Relaxed structures: Fm-3m KF(100) on Immm Li2PdO2(001)

4 cells of KF(100) on 5 of Li2PdO2(001), with [011] along [010]; the film is strained by +0.1% and +0.0% in the plane and +0.2% along its normal. The learned potential PET-MAD placed the film on the substrate, for up to three pairs of terminations. DFT then relaxed up to 6 Å on each side of the interface, with the rest of the substrate held and the rest of the film rigid, and the same atoms of each slab alone.

The interface (28 F, 28 K, 50 Li, 50 O and 25 Pd atoms), relaxed in r2SCAN+rVV10:
181
Lattice="0 3.7321 0 -14.9422 0 0 0 0 53.76" pbc="T T F"
Li -13.454 1.86 7.183
Li -10.466 1.86 7.183
Li -7.477 1.86 7.183
Li -4.489 1.86 7.183
Li -1.5 1.86 7.183
O -13.45 3.725 7.314
O -10.462 3.725 7.314
O -7.473 3.725 7.314
O -4.485 3.725 7.314
O -1.496 3.725 7.314
Pd -11.954 3.728 8.668
Pd -8.966 3.728 8.668
Pd -5.977 3.728 8.668
Pd -2.989 3.728 8.668
Pd -0.001 3.728 8.668
O -13.449 3.729 10.069
O -10.461 3.729 10.069
O -7.472 3.729 10.069
O -4.484 3.729 10.069
O -1.495 3.729 10.069
Li -13.449 1.862 10.536
Li -10.461 1.862 10.536
Li -7.472 1.862 10.536
Li -4.484 1.862 10.536
Li -1.495 1.862 10.536
Li -14.94 3.729 11.419
Li -11.952 3.729 11.419
Li -8.963 3.729 11.419
Li -5.975 3.729 11.419
Li -2.986 3.729 11.419
O -11.954 1.863 11.874
O -8.965 1.863 11.874
O -5.977 1.863 11.874
O -2.988 1.863 11.874
O 0 1.863 11.874
Pd -13.448 1.866 13.255
Pd -10.46 1.866 13.255
Pd -7.471 1.866 13.255
Pd -4.483 1.866 13.255
Pd -1.494 1.866 13.255
O -11.954 1.866 14.642
O -8.965 1.866 14.642
O -5.977 1.866 14.642
O -2.988 1.866 14.642
O 0 1.866 14.642
Li -11.954 0 15.088
Li -8.965 0 15.088
Li -5.977 0 15.088
Li -2.988 0 15.088
Li 0 0 15.088
Li -13.448 1.866 16.002
Li -10.46 1.866 16.002
Li -7.471 1.866 16.002
Li -4.483 1.866 16.002
Li -1.494 1.866 16.002
O -13.448 0 16.448
O -10.46 0 16.448
O -7.471 0 16.448
O -4.483 0 16.448
O -1.494 0 16.448
Pd -11.954 0 17.835
Pd -8.965 0 17.835
Pd -5.977 0 17.835
Pd -2.988 0 17.835
Pd 0 0 17.835
O -13.448 0 19.222
O -10.46 0 19.222
O -7.471 0 19.222
O -4.483 0 19.222
O -1.494 0 19.222
Li -13.448 1.866 19.668
Li -10.46 1.866 19.668
Li -7.471 1.866 19.668
Li -4.483 1.866 19.668
Li -1.494 1.866 19.668
Li -11.954 0 20.581
Li -8.965 0 20.581
Li -5.977 0 20.581
Li -2.988 0 20.581
Li 0 0 20.581
O -11.954 1.866 21.027
O -8.965 1.866 21.027
O -5.977 1.866 21.027
O -2.988 1.866 21.027
O 0 1.866 21.027
Pd -13.448 1.866 22.414
Pd -10.46 1.866 22.414
Pd -7.471 1.866 22.414
Pd -4.483 1.866 22.414
Pd -1.494 1.866 22.414
O -11.95 1.867 23.799
O -8.963 1.866 23.802
O -5.98 1.866 23.802
O -2.992 1.867 23.799
O 0 1.867 23.795
Li -14.941 0.001 24.22
Li -11.926 0.001 24.244
Li -3.014 0.001 24.245
Li -8.95 0 24.276
Li -5.99 0 24.276
Li -13.432 1.868 25.112
Li -1.508 1.868 25.113
Li -10.437 1.867 25.162
Li -7.471 1.867 25.186
Li -4.503 1.868 25.163
O -13.446 0.001 25.575
O -10.441 0.001 25.615
O -7.471 0 25.647
O -4.501 0.001 25.615
O -1.496 0.002 25.575
Pd 0 0.009 26.949
Pd -11.952 0.008 26.978
Pd -8.967 0.007 27.042
Pd -5.975 0.007 27.042
Pd -2.99 0.008 26.979
O -13.456 0.015 28.317
O -1.486 0.016 28.317
O -10.497 0.013 28.377
O -7.472 0.013 28.423
O -4.446 0.015 28.378
Li -13.739 1.881 28.57
Li -1.198 1.882 28.576
Li -10.805 1.879 28.748
Li -4.142 1.881 28.748
Li -7.475 1.879 28.765
F -0.003 1.881 30.252
K -5.688 0.014 30.647
K -9.263 0.013 30.65
F -11.197 1.88 30.673
F -7.476 1.88 30.739
F -3.756 1.881 30.675
K -12.99 0.015 30.776
K -1.966 0.016 30.773
K -11.166 1.872 33.341
K -7.463 1.874 33.346
K -3.762 1.873 33.341
F -13.1 0.005 33.374
F -9.342 0.007 33.366
F -5.586 0.008 33.365
F -1.828 0.005 33.371
K -14.935 1.871 33.352
K -13.066 0.004 35.996
K -9.331 0.004 35.996
K -5.595 0.004 35.996
K -1.86 0.004 35.996
F -14.934 1.87 35.996
F -11.199 1.87 35.996
F -7.463 1.87 35.996
F -3.728 1.87 35.996
F -13.066 0.004 38.64
F -9.331 0.004 38.64
F -5.595 0.004 38.64
F -1.86 0.004 38.64
K -14.934 1.87 38.64
K -11.199 1.87 38.64
K -7.463 1.87 38.64
K -3.728 1.87 38.64
K -13.066 0.004 41.284
K -9.331 0.004 41.284
K -5.595 0.004 41.284
K -1.86 0.004 41.284
F -14.934 1.87 41.284
F -11.199 1.87 41.284
F -7.463 1.87 41.284
F -3.728 1.87 41.284
F -13.064 0.009 43.942
F -9.328 0.009 43.942
F -5.593 0.009 43.942
F -1.857 0.009 43.942
K -14.925 1.878 43.93
K -11.189 1.878 43.93
K -7.454 1.878 43.93
K -3.718 1.878 43.93
K -13.066 0.004 46.577
K -9.331 0.004 46.577
K -5.595 0.004 46.577
K -1.86 0.004 46.577
F -14.934 1.869 46.554
F -11.199 1.869 46.554
F -7.463 1.869 46.554
F -3.728 1.869 46.554

The strained slab of Fm-3m KF(100) alone (28 F and 28 K atoms), relaxed in r2SCAN+rVV10:
56
Lattice="0 3.7321 0 -14.9422 0 0 0 0 30.24" pbc="T T F"
K -13.061 0.003 7.183
K -9.325 0.003 7.183
K -5.59 0.003 7.183
K -1.854 0.003 7.183
F -14.929 1.869 7.201
F -11.193 1.869 7.201
F -7.458 1.869 7.201
F -3.722 1.869 7.201
F -13.062 0.004 9.824
F -9.326 0.004 9.824
F -5.59 0.004 9.824
F -1.855 0.004 9.824
K -14.929 1.869 9.833
K -11.193 1.869 9.833
K -7.458 1.869 9.833
K -3.722 1.869 9.833
K -13.061 0.003 12.476
K -9.325 0.003 12.476
K -5.59 0.003 12.476
K -1.854 0.003 12.476
F -14.929 1.869 12.476
F -11.193 1.869 12.476
F -7.458 1.869 12.476
F -3.722 1.869 12.476
F -13.061 0.003 15.12
F -9.325 0.003 15.12
F -5.59 0.003 15.12
F -1.854 0.003 15.12
K -14.929 1.869 15.12
K -11.193 1.869 15.12
K -7.458 1.869 15.12
K -3.722 1.869 15.12
K -13.061 0.003 17.764
K -9.325 0.003 17.764
K -5.59 0.003 17.764
K -1.854 0.003 17.764
F -14.929 1.869 17.764
F -11.193 1.869 17.764
F -7.458 1.869 17.764
F -3.722 1.869 17.764
F -13.058 0.008 20.422
F -9.323 0.008 20.422
F -5.587 0.008 20.422
F -1.852 0.008 20.422
K -14.919 1.877 20.41
K -11.184 1.877 20.41
K -7.448 1.877 20.41
K -3.713 1.877 20.41
F -14.929 1.868 23.035
F -11.193 1.868 23.035
F -7.458 1.868 23.035
F -3.722 1.868 23.035
K -13.061 0.003 23.057
K -9.325 0.003 23.057
K -5.59 0.003 23.057
K -1.854 0.003 23.057
